Relaxed structures: Pbca PdSe2(001) on R-3m CuGaO2(01-12)

1 cell of PdSe2(001) on 2 of CuGaO2(01-12), with [100] along [2-1-10]; the film is strained by +2.5% and +1.3% in the plane and −3.8% along its normal. The learned potential PET-MAD placed the film on the substrate, for up to three pairs of terminations. DFT then relaxed up to 6 Å on each side of the interface, with the rest of the substrate held and the rest of the film rigid, and the same atoms of each slab alone.

The interface (18 Cu, 18 Ga, 36 O, 12 Pd and 24 Se atoms), relaxed in r2SCAN+rVV10:
108
Lattice="5.92 0 0 0 5.9763 0 0 0 56" pbc="T T F"
O 2.959 1.851 6.648
O 5.919 1.851 6.648
Cu 0.001 0.082 7.217
Cu 2.961 0.082 7.217
Ga 1.479 2.864 7.235
Ga 4.439 2.864 7.235
O 0.001 4.229 7.602
O 2.961 4.229 7.602
O 1.481 2.615 9.152
O 4.441 2.615 9.152
Ga 0 3.848 9.586
Ga 2.96 3.848 9.586
Cu 1.483 0.838 9.653
Cu 4.442 0.838 9.653
O 1.481 5.037 10.126
O 4.441 5.037 10.126
O 0 3.352 11.525
O 2.96 3.352 11.525
Cu 0 1.578 12.054
Cu 2.96 1.578 12.054
Ga 1.48 4.566 12.054
Ga 4.44 4.566 12.054
O 0 5.78 12.584
O 2.96 5.78 12.584
O 1.48 4.085 13.981
O 4.44 4.085 13.981
Cu 1.48 2.311 14.511
Cu 4.44 2.311 14.511
Ga 0 5.299 14.511
Ga 2.96 5.299 14.511
O 1.48 0.537 15.04
O 4.44 0.537 15.04
O 0 4.818 16.438
O 2.96 4.818 16.438
Ga 1.48 0.056 16.967
Ga 4.44 0.056 16.967
Cu 0 3.044 16.967
Cu 2.96 3.044 16.967
O 0 1.27 17.496
O 2.96 1.27 17.496
O 1.48 5.551 18.894
O 4.44 5.551 18.894
Ga 0 0.789 19.423
Ga 2.96 0.789 19.423
Cu 1.48 3.777 19.423
Cu 4.44 3.777 19.423
O 1.48 2.003 19.953
O 4.44 2.003 19.953
O 0 0.308 21.35
O 2.96 0.308 21.35
Ga 1.48 1.522 21.88
Ga 4.44 1.522 21.88
Cu 0 4.51 21.88
Cu 2.96 4.51 21.88
O 2.962 2.732 22.398
O 5.919 2.73 22.396
O 1.482 1.062 23.814
O 4.441 1.058 23.817
Ga 2.965 2.272 24.334
Ga 5.919 2.26 24.334
Cu 1.477 5.261 24.27
Cu 4.445 5.258 24.293
O 1.476 3.488 24.768
O 4.45 3.484 24.794
O 0.009 1.872 26.334
O 2.953 1.888 26.31
Cu 2.942 0.089 26.725
Ga 1.474 3.22 26.69
Ga 4.459 3.194 26.735
Cu 0.004 0.071 26.763
O 2.956 4.282 27.149
O 0.019 4.277 27.229
Se 2.389 0.263 29.36
Se 3.999 3.188 29.444
Pd 1.728 2.495 30.098
Pd 4.665 5.497 30.06
Se 1.017 4.778 30.737
Se 5.383 1.747 30.771
Se 2.38 1.808 33.089
Se 3.975 4.798 33.089
Pd 4.656 2.528 33.768
Pd 1.696 5.513 33.772
Se 5.338 0.236 34.452
Se 1.015 3.22 34.452
Se 2.382 0.243 36.805
Se 3.975 3.229 36.805
Pd 1.697 2.532 37.487
Pd 4.66 5.516 37.491
Se 5.341 1.832 38.177
Se 1.018 4.823 38.178
Se 2.382 1.824 40.535
Se 3.971 4.815 40.536
Pd 4.656 2.528 41.222
Pd 1.696 5.513 41.226
Se 5.338 0.236 41.906
Se 1.015 3.22 41.906
Se 2.382 0.243 44.259
Se 3.975 3.229 44.259
Pd 1.697 2.532 44.941
Pd 4.66 5.516 44.945
Se 5.336 1.823 45.605
Se 1.022 4.813 45.606
Se 2.378 1.858 47.989
Se 3.985 4.848 47.988
Pd 4.684 2.557 48.602
Pd 1.677 5.543 48.601
Se 5.338 0.293 49.347
Se 1.024 3.278 49.345

The strained slab of Pbca PdSe2(001) alone (12 Pd and 24 Se atoms), relaxed in r2SCAN+rVV10:
36
Lattice="5.92 0 0 0 5.9763 0 0 0 33.6" pbc="T T F"
Se 2.399 0.307 6.816
Se 3.974 3.295 6.816
Pd 1.727 2.561 7.559
Pd 4.645 5.549 7.559
Se 5.345 1.856 8.162
Se 1.028 4.844 8.161
Se 2.387 1.825 10.536
Se 3.983 4.816 10.536
Pd 4.665 2.545 11.213
Pd 1.704 5.53 11.216
Se 5.346 0.253 11.897
Se 1.024 3.237 11.896
Se 2.391 0.26 14.25
Se 3.984 3.246 14.249
Pd 1.705 2.549 14.931
Pd 4.669 5.533 14.936
Se 5.349 1.849 15.621
Se 1.026 4.84 15.623
Se 2.39 1.84 17.98
Se 3.98 4.831 17.98
Pd 4.665 2.545 18.667
Pd 1.704 5.53 18.67
Se 5.346 0.253 19.351
Se 1.024 3.237 19.35
Se 2.391 0.26 21.704
Se 3.984 3.246 21.703
Pd 1.705 2.549 22.386
Pd 4.669 5.533 22.39
Se 5.345 1.839 23.05
Se 1.03 4.829 23.051
Se 2.387 1.874 25.434
Se 3.993 4.865 25.432
Pd 4.692 2.574 26.047
Pd 1.685 5.56 26.046
Se 5.347 0.309 26.792
Se 1.033 3.295 26.79
